Relaxed point defects in Zn2SiO4 (R-3)

Each is one defect in a periodic cell, named by the atoms that it adds and removes. Nearby atoms may have rearranged, and its site needn't be the most stable one. Unless it was free, the lattice is the bulk crystal's, which may come from another functional.

Co in place of one Zn atom (CoO48Si12Zn23, charge +3), relaxed in r2SCAN:
84
Lattice="6.9712 -4.0248 6.1926 -6.9712 -4.0248 6.1926 0 -8.0496 -6.1926" pbc="T T T"
O -0.121 -5.515 -3.985
O 2.314 -9.352 -3.869
O -2.126 -9.293 -3.925
Zn -1.625 -10.357 -2.335
Zn 2.768 -8.312 -2.321
Zn -1.181 -5.425 -2.242
Zn 1.15 -10.673 -0.797
Zn -2.828 -7.786 -0.773
Zn 1.68 -5.718 -0.754
O -2.063 -9.592 -0.581
O 2.349 -9.08 -0.557
O -0.274 -5.578 -0.546
O -2.172 -4.178 0.739
Zn -4.141 -12.34 0.773
O -2.255 -11.906 0.791
O 0.022 -10.613 0.773
Si -1.603 -10.405 0.768
Co 5.71 -9.538 0.808
Si 2.808 -8.306 0.785
O 4.545 -8.228 0.756
O -2.277 -6.789 0.785
O 2.408 -6.732 0.783
Si -1.241 -5.52 0.789
Zn -1.531 -2.358 0.775
O 4.72 -11.012 0.937
O -5.041 -10.583 0.943
O 0.397 -2.513 0.95
O -2.038 -9.603 2.12
O -0.327 -5.59 2.136
O 2.572 -12.002 2.244
O 2.366 -9.027 2.151
Zn 1.198 -10.608 2.31
Si -5.391 -9.753 2.282
O -4.761 -8.265 2.313
Zn -2.833 -7.829 2.327
Zn 1.608 -5.749 2.321
O 2.222 -3.915 2.345
Si 1.281 -2.578 2.314
Si 4.179 -11.843 2.35
O 4.97 -5.556 2.524
O -4.638 -5.025 2.525
O -0.284 -13.493 2.651
O 0.319 -2.52 3.641
O 4.657 -11.031 3.665
O -5.088 -10.576 3.651
Zn -1.58 -10.337 3.848
O 4.69 -7.878 3.804
O -2.504 -4.043 3.818
Si -1.32 -13.503 3.905
Zn 2.779 -8.271 3.916
Si 5.403 -6.402 3.86
Zn -1.21 -5.512 3.882
Si -4.13 -4.219 3.855
O -2.25 -12.18 3.96
O 0.343 -10.582 4.045
O -2.337 -7.099 4.056
O 1.986 -6.503 4.071
O 5.025 -5.595 5.225
O -4.618 -4.964 5.215
Zn 1.629 -13.806 5.41
O -0.461 -13.584 5.397
O 2.187 -11.976 5.375
Si 1.242 -10.637 5.401
O -2.216 -9.376 5.41
O 2.253 -9.356 5.431
O -4.439 -8.011 5.439
Si -2.814 -7.844 5.423
Zn -5.73 -6.558 5.392
Si 1.586 -5.699 5.428
O -0.029 -5.42 5.434
Zn 4.152 -3.88 5.358
O 2.282 -4.21 5.461
O 0.291 -10.666 6.74
O -2.288 -7.053 6.762
O 2.02 -6.541 6.764
Zn -1.619 -10.301 6.965
Zn 2.851 -8.328 6.973
Zn -1.15 -5.455 7.015
Zn 1.187 -10.613 8.491
Zn -2.821 -7.782 8.495
Zn 1.669 -5.712 8.488
O 0.042 -10.725 10.054
O -2.238 -6.79 10.09
O 2.2 -6.722 10.054

Co in place of one Zn atom (CoO48Si12Zn23, charge -1, atomic moments summing to 2.3 μB), relaxed in r2SCAN:
84
Lattice="6.9712 -4.0248 6.1926 -6.9712 -4.0248 6.1926 0 -8.0496 -6.1926" pbc="T T T"
O -2.247 -9.391 -3.877
O 2.275 -9.329 -3.87
O -0.038 -5.458 -3.878
Zn -1.657 -10.364 -2.306
Zn 2.833 -8.321 -2.306
Co -1.153 -5.456 -2.236
Zn 1.183 -10.645 -0.793
Zn -2.823 -7.755 -0.804
Zn 1.661 -5.734 -0.794
O -2.022 -9.557 -0.556
O 2.319 -9.044 -0.557
O -0.272 -5.508 -0.495
O 4.463 -8.098 0.744
Zn -4.177 -12.283 0.785
O -2.274 -11.888 0.756
O 0.034 -10.654 0.77
Si -1.586 -10.409 0.773
Zn 5.751 -9.556 0.794
Si 2.84 -8.242 0.774
O -2.261 -6.777 0.779
O 2.237 -6.721 0.777
Si -1.251 -5.49 0.81
O -2.196 -4.161 0.782
Zn -1.583 -2.318 0.777
O 4.633 -11.151 0.949
O -4.994 -10.522 0.959
O 0.355 -2.483 0.964
O -1.967 -9.599 2.133
O 2.338 -8.985 2.133
O -0.362 -5.563 2.171
O 2.501 -12.03 2.327
Si 4.127 -11.89 2.31
Zn 1.216 -10.573 2.31
Si -5.395 -9.715 2.316
O -4.708 -8.234 2.34
Zn -2.805 -7.844 2.309
Zn 1.579 -5.739 2.318
O 2.188 -3.893 2.331
Si 1.252 -2.557 2.319
O -0.303 -13.586 2.542
O 4.957 -5.528 2.531
O -4.64 -5.022 2.544
O 4.649 -11.09 3.634
O -4.951 -10.561 3.649
O 0.299 -2.512 3.651
O 4.716 -7.857 3.828
Si -1.257 -13.542 3.873
O -2.194 -12.207 3.852
Zn -1.578 -10.365 3.878
Zn 2.832 -8.271 3.881
Si 5.393 -6.378 3.861
Zn -1.23 -5.519 3.905
Si -4.136 -4.216 3.878
O -2.513 -4.065 3.871
O 0.36 -10.536 4.058
O -2.336 -7.12 4.056
O 1.974 -6.513 4.061
O -0.361 -13.611 5.229
O 4.992 -5.582 5.224
O -4.642 -4.961 5.233
Zn 1.578 -13.776 5.411
O 2.199 -11.934 5.431
Si 1.258 -10.602 5.414
O -2.234 -9.379 5.419
O 2.275 -9.319 5.419
O -4.462 -8.005 5.433
Si -2.839 -7.859 5.415
Zn -5.754 -6.557 5.413
Si 1.587 -5.694 5.413
O -0.032 -5.452 5.426
O 2.271 -4.213 5.416
Zn 4.174 -3.819 5.398
O 0.305 -10.556 6.745
O -2.328 -7.049 6.743
O 2.028 -6.532 6.749
Zn -1.651 -10.373 6.981
Zn 2.831 -8.32 6.987
Zn -1.183 -5.453 6.988
Zn 1.182 -10.641 8.495
Zn -2.84 -7.773 8.491
Zn 1.651 -5.731 8.498
O 0.041 -10.634 10.063
O -2.275 -6.774 10.057
O 2.226 -6.722 10.063

Co in place of one Zn atom (CoO48Si12Zn23, atomic moments summing to 2.9 μB), relaxed in r2SCAN:
84
Lattice="6.9712 -4.0248 6.1926 -6.9712 -4.0248 6.1926 0 -8.0496 -6.1926" pbc="T T T"
O -2.24 -9.39 -3.874
O 2.275 -9.323 -3.869
O -0.036 -5.45 -3.865
Zn -1.651 -10.372 -2.307
Zn 2.835 -8.318 -2.306
Co -1.21 -5.451 -2.305
Zn 1.184 -10.638 -0.791
Zn -2.831 -7.781 -0.79
Zn 1.637 -5.726 -0.793
O -2.017 -9.569 -0.557
O 2.332 -9.045 -0.556
O -0.309 -5.534 -0.547
Zn -4.176 -12.282 0.785
O -2.273 -11.893 0.761
O 0.038 -10.658 0.774
Si -1.582 -10.416 0.777
Zn 5.755 -9.549 0.789
Si 2.841 -8.238 0.776
O 4.466 -8.092 0.763
O -2.273 -6.78 0.776
O 2.23 -6.719 0.769
Si -1.257 -5.495 0.787
O -2.197 -4.161 0.77
Zn -1.576 -2.322 0.781
O 4.642 -11.145 0.963
O -5.01 -10.527 0.961
O 0.361 -2.489 0.963
O -1.968 -9.603 2.133
O 2.336 -8.981 2.134
O -0.356 -5.563 2.141
O 2.509 -12.028 2.34
Si 4.133 -11.893 2.316
Zn 1.221 -10.574 2.311
Si -5.388 -9.712 2.32
O -4.701 -8.232 2.332
Zn -2.798 -7.846 2.313
Zn 1.58 -5.733 2.311
O 2.195 -3.891 2.339
Si 1.257 -2.556 2.32
O -0.301 -13.583 2.541
O 4.952 -5.539 2.536
O -4.647 -5.015 2.541
O 4.661 -11.1 3.651
O -4.947 -10.555 3.654
O 0.305 -2.509 3.653
Si -1.254 -13.541 3.874
O -2.194 -12.208 3.856
Zn -1.576 -10.367 3.88
Zn 2.795 -8.254 3.879
O 4.696 -7.853 3.862
Si 5.391 -6.376 3.873
Zn -1.219 -5.526 3.884
Si -4.131 -4.215 3.874
O -2.507 -4.071 3.86
O 0.361 -10.536 4.057
O -2.335 -7.119 4.058
O 1.974 -6.493 4.06
O -0.358 -13.605 5.232
O 5.003 -5.571 5.232
O -4.64 -4.957 5.231
Zn 1.579 -13.781 5.41
O 2.197 -11.939 5.428
Si 1.259 -10.605 5.413
O -2.23 -9.381 5.419
O 2.275 -9.32 5.417
O -4.464 -8.007 5.433
Si -2.84 -7.862 5.416
Zn -5.751 -6.552 5.409
Si 1.585 -5.682 5.418
O -0.035 -5.444 5.42
O 2.273 -4.204 5.435
Zn 4.175 -3.812 5.408
O 0.309 -10.561 6.747
O -2.325 -7.058 6.748
O 2.019 -6.53 6.751
Zn -1.646 -10.37 6.981
Zn 2.832 -8.318 6.984
Zn -1.183 -5.459 6.984
Zn 1.186 -10.64 8.498
Zn -2.835 -7.776 8.498
Zn 1.653 -5.729 8.501
O 0.037 -10.65 10.062
O -2.265 -6.779 10.061
O 2.238 -6.717 10.064

Co in place of one Zn atom (CoO48Si12Zn23, charge +2, atomic moments summing to 1 μB), loosely relaxed in r2SCAN:
84
Lattice="6.9712 -4.0248 6.1926 -6.9712 -4.0248 6.1926 0 -8.0496 -6.1926" pbc="T T T"
O -2.191 -9.364 -3.855
O 2.275 -9.321 -3.872
O -0.114 -5.43 -3.82
Zn -1.629 -10.388 -2.301
Zn 2.823 -8.322 -2.305
Co -1.231 -5.458 -2.301
Zn 1.185 -10.638 -0.786
Zn -2.838 -7.807 -0.774
Zn 1.646 -5.727 -0.782
O -2.015 -9.571 -0.562
O 2.333 -9.049 -0.556
O -0.38 -5.541 -0.61
Zn 5.729 -9.524 0.75
O -2.21 -4.154 0.75
Zn -4.185 -12.263 0.794
O -2.281 -11.891 0.753
O 0.036 -10.656 0.783
Si -1.582 -10.411 0.777
Si 2.829 -8.236 0.773
O 4.455 -8.068 0.761
O -2.29 -6.789 0.782
O 2.186 -6.728 0.774
Si -1.296 -5.497 0.788
Zn -1.565 -2.319 0.797
O 4.658 -11.134 0.953
O -5.104 -10.535 0.982
O 0.368 -2.513 0.96
O -1.999 -9.61 2.133
O 2.361 -8.989 2.142
O -0.353 -5.553 2.106
Si 4.163 -11.882 2.307
Zn 1.223 -10.576 2.31
Si -5.436 -9.717 2.346
O -4.742 -8.245 2.34
Zn -2.834 -7.857 2.321
Zn 1.582 -5.729 2.328
O 2.208 -3.894 2.338
Si 1.264 -2.557 2.321
O 2.543 -12.01 2.38
O -0.292 -13.554 2.527
O 4.938 -5.58 2.541
O -4.642 -5.008 2.543
O 4.703 -11.056 3.655
O -5.007 -10.568 3.67
O 0.316 -2.523 3.655
O -2.204 -12.212 3.842
O -2.497 -4.075 3.846
Si -1.247 -13.54 3.856
Zn -1.574 -10.372 3.871
Zn 2.777 -8.263 3.883
O 4.774 -7.924 3.863
Si 5.427 -6.374 3.874
Zn -1.214 -5.533 3.869
Si -4.126 -4.208 3.876
O 0.364 -10.535 4.055
O -2.348 -7.115 4.052
O 2.032 -6.489 4.066
O -0.359 -13.57 5.225
O 4.983 -5.613 5.232
O -4.63 -4.945 5.237
Zn 1.574 -13.783 5.413
O 2.203 -11.943 5.423
Si 1.263 -10.604 5.41
O -2.235 -9.385 5.406
O 2.294 -9.327 5.417
O -4.465 -8.012 5.447
Si -2.834 -7.861 5.417
Zn -5.728 -6.537 5.417
Si 1.601 -5.681 5.422
O -0.02 -5.452 5.395
O 2.284 -4.197 5.441
Zn 4.182 -3.824 5.397
O 0.317 -10.564 6.747
O -2.313 -7.062 6.748
O 2.03 -6.512 6.765
Zn -1.629 -10.36 6.966
Zn 2.812 -8.302 6.986
Zn -1.174 -5.455 6.962
Zn 1.199 -10.616 8.492
Zn -2.821 -7.785 8.495
Zn 1.664 -5.709 8.516
O 0.059 -10.662 10.068
O -2.23 -6.798 10.056
O 2.249 -6.707 10.073

Co in place of one Zn atom (CoO96Si24Zn47, charge +1, atomic moments summing to 3.8 μB), relaxed in r2SCAN:
168
Lattice="-6.9712 12.0744 0 6.9712 12.0744 0 0 8.0496 -12.3852" pbc="T T T"
O 0.295 13.55 -11.824
O -2.326 17.088 -11.827
O 2.022 17.623 -11.821
Co -1.227 10.58 -11.59
O -2.452 11.981 -11.626
Zn -1.638 13.814 -11.597
Zn 2.832 15.835 -11.601
O 4.774 15.951 -11.62
Zn 5.397 17.781 -11.6
Zn -1.19 18.691 -11.596
Zn -4.168 19.892 -11.605
O -2.279 20.306 -11.621
O 0.029 21.56 -11.602
Si -1.596 21.787 -11.605
Si 2.848 23.936 -11.608
O -2.296 25.411 -11.602
O 2.301 25.471 -11.61
Si -1.266 26.686 -11.606
O 4.718 21.082 -11.415
O -5.061 21.646 -11.435
O 0.358 29.708 -11.421
O -0.359 26.613 -10.255
O -2.003 22.596 -10.249
O 2.377 23.193 -10.249
Si 1.561 10.39 -10.081
O -0.104 10.63 -10.112
O 2.221 11.871 -10.063
Zn 1.183 13.53 -10.072
O -4.782 16.228 -10.054
Zn -2.845 16.377 -10.075
Si -5.717 17.564 -10.063
Zn 1.648 18.429 -10.075
O -4.698 18.847 -10.061
O 4.758 18.807 -10.07
O 2.535 20.183 -10.092
Si 4.151 20.316 -10.053
Zn 1.216 21.613 -10.068
Zn -2.831 24.357 -10.062
Zn 1.579 26.465 -10.076
O -2.025 14.579 -9.853
O 2.319 15.112 -9.849
O -0.305 18.627 -9.846
O 1.945 9.55 -8.742
O -6.665 17.609 -8.729
O 4.657 21.116 -8.724
O -2.284 12.255 -8.558
Zn -1.215 10.653 -8.453
O 0.029 13.468 -8.516
Si -1.588 13.733 -8.518
Si 2.837 15.916 -8.515
O 4.461 16.056 -8.533
O -2.276 17.376 -8.517
O 2.244 17.444 -8.517
Zn 5.328 17.796 -8.499
Si -1.262 18.663 -8.514
Zn -4.145 19.846 -8.493
O -2.206 19.995 -8.53
Zn -1.579 21.831 -8.505
Zn 2.784 23.944 -8.485
Zn -1.224 26.676 -8.509
O 0.361 21.667 -8.331
O -2.347 25.083 -8.326
O 1.963 25.7 -8.329
O -1.978 14.543 -7.165
O 2.321 15.171 -7.162
O -0.366 18.593 -7.157
Zn 1.651 10.365 -6.97
O 2.502 12.113 -6.959
Si 4.127 12.261 -6.967
Zn 1.219 13.569 -6.971
Si -5.395 14.442 -6.972
O -4.701 15.916 -6.958
Zn -2.8 16.314 -6.977
Zn -5.784 17.533 -6.976
Zn 1.569 18.412 -6.969
O 2.192 20.253 -6.97
Zn 4.129 20.379 -6.963
Si 1.256 21.59 -6.97
O -2.245 22.811 -6.966
O 2.279 22.87 -6.962
O -0.045 26.758 -6.965
O 4.944 18.595 -6.751
O -0.306 10.566 -6.746
O -4.653 19.138 -6.743
O 4.641 13.062 -5.63
O -4.963 13.593 -5.637
O 0.307 21.633 -5.638
O 0.032 5.432 -5.416
O -2.277 9.325 -5.418
O 2.233 9.387 -5.41
Si -1.263 10.61 -5.41
Zn -4.143 11.809 -5.401
O -2.2 11.945 -5.44
Zn -1.581 13.786 -5.411
Zn 5.78 14.664 -5.404
Zn 2.791 15.891 -5.415
O 4.693 16.275 -5.416
Si 5.385 17.753 -5.415
Zn -1.226 18.632 -5.41
Si -4.137 19.937 -5.408
O -2.513 20.083 -5.425
Zn -1.647 21.826 -5.403
O 0.357 13.608 -5.226
O -2.337 17.031 -5.229
O 1.966 17.651 -5.225
O -1.979 6.501 -4.064
O 2.323 7.119 -4.052
O -0.368 10.543 -4.054
Zn 1.218 5.52 -3.88
Zn -2.803 8.265 -3.877
Zn 1.57 10.363 -3.868
Zn 4.129 12.327 -3.886
Si 1.254 13.539 -3.87
Zn -5.325 14.397 -3.895
O -2.249 14.762 -3.872
O 2.277 14.82 -3.874
O -4.472 16.14 -3.855
Si -2.847 16.288 -3.873
Si 1.576 18.469 -3.872
O -0.042 18.714 -3.87
O 2.27 19.945 -3.857
Zn 1.183 21.557 -3.883
O 2.19 12.204 -3.846
O -4.655 11.087 -3.654
O 6.654 14.604 -3.616
O -2.023 22.626 -3.646
O 0.303 13.593 -2.535
O -2.336 17.09 -2.538
O 2.009 17.624 -2.533
Zn -1.583 5.748 -2.327
Zn 2.794 7.839 -2.306
Zn -1.23 10.587 -2.308
Si -4.147 11.885 -2.318
O -2.524 12.038 -2.332
O 4.694 13.341 -2.307
O -4.774 13.405 -2.318
Zn -1.654 13.783 -2.31
Si 5.671 14.643 -2.319
Zn 2.794 15.841 -2.322
O 4.748 15.976 -2.299
Zn -1.192 18.687 -2.309
O -2.277 20.302 -2.322
O 0.033 21.531 -2.319
Si -1.584 21.777 -2.315
O 0.347 5.544 -2.131
O -2.334 8.98 -2.126
O 1.972 9.605 -2.122
O 5.004 10.519 -0.953
O -4.653 11.139 -0.963
O -0.43 2.517 -0.899
Si 1.246 5.484 -0.777
O -2.243 6.708 -0.773
O 2.255 6.769 -0.768
Si -2.846 8.236 -0.772
Si 1.582 10.418 -0.768
O -0.036 10.675 -0.772
Zn 4.164 12.255 -0.79
Zn 1.17 13.502 -0.785
Zn -5.388 14.396 -0.791
O -4.788 16.222 -0.762
Zn -2.837 16.367 -0.791
Zn 1.641 18.416 -0.781
O 2.503 20.159 -0.754
Zn 1.216 21.61 -0.782
O 2.276 11.901 -0.74
O -2.036 14.577 -0.556
O 2.36 15.085 -0.554
O -0.311 18.585 -0.552
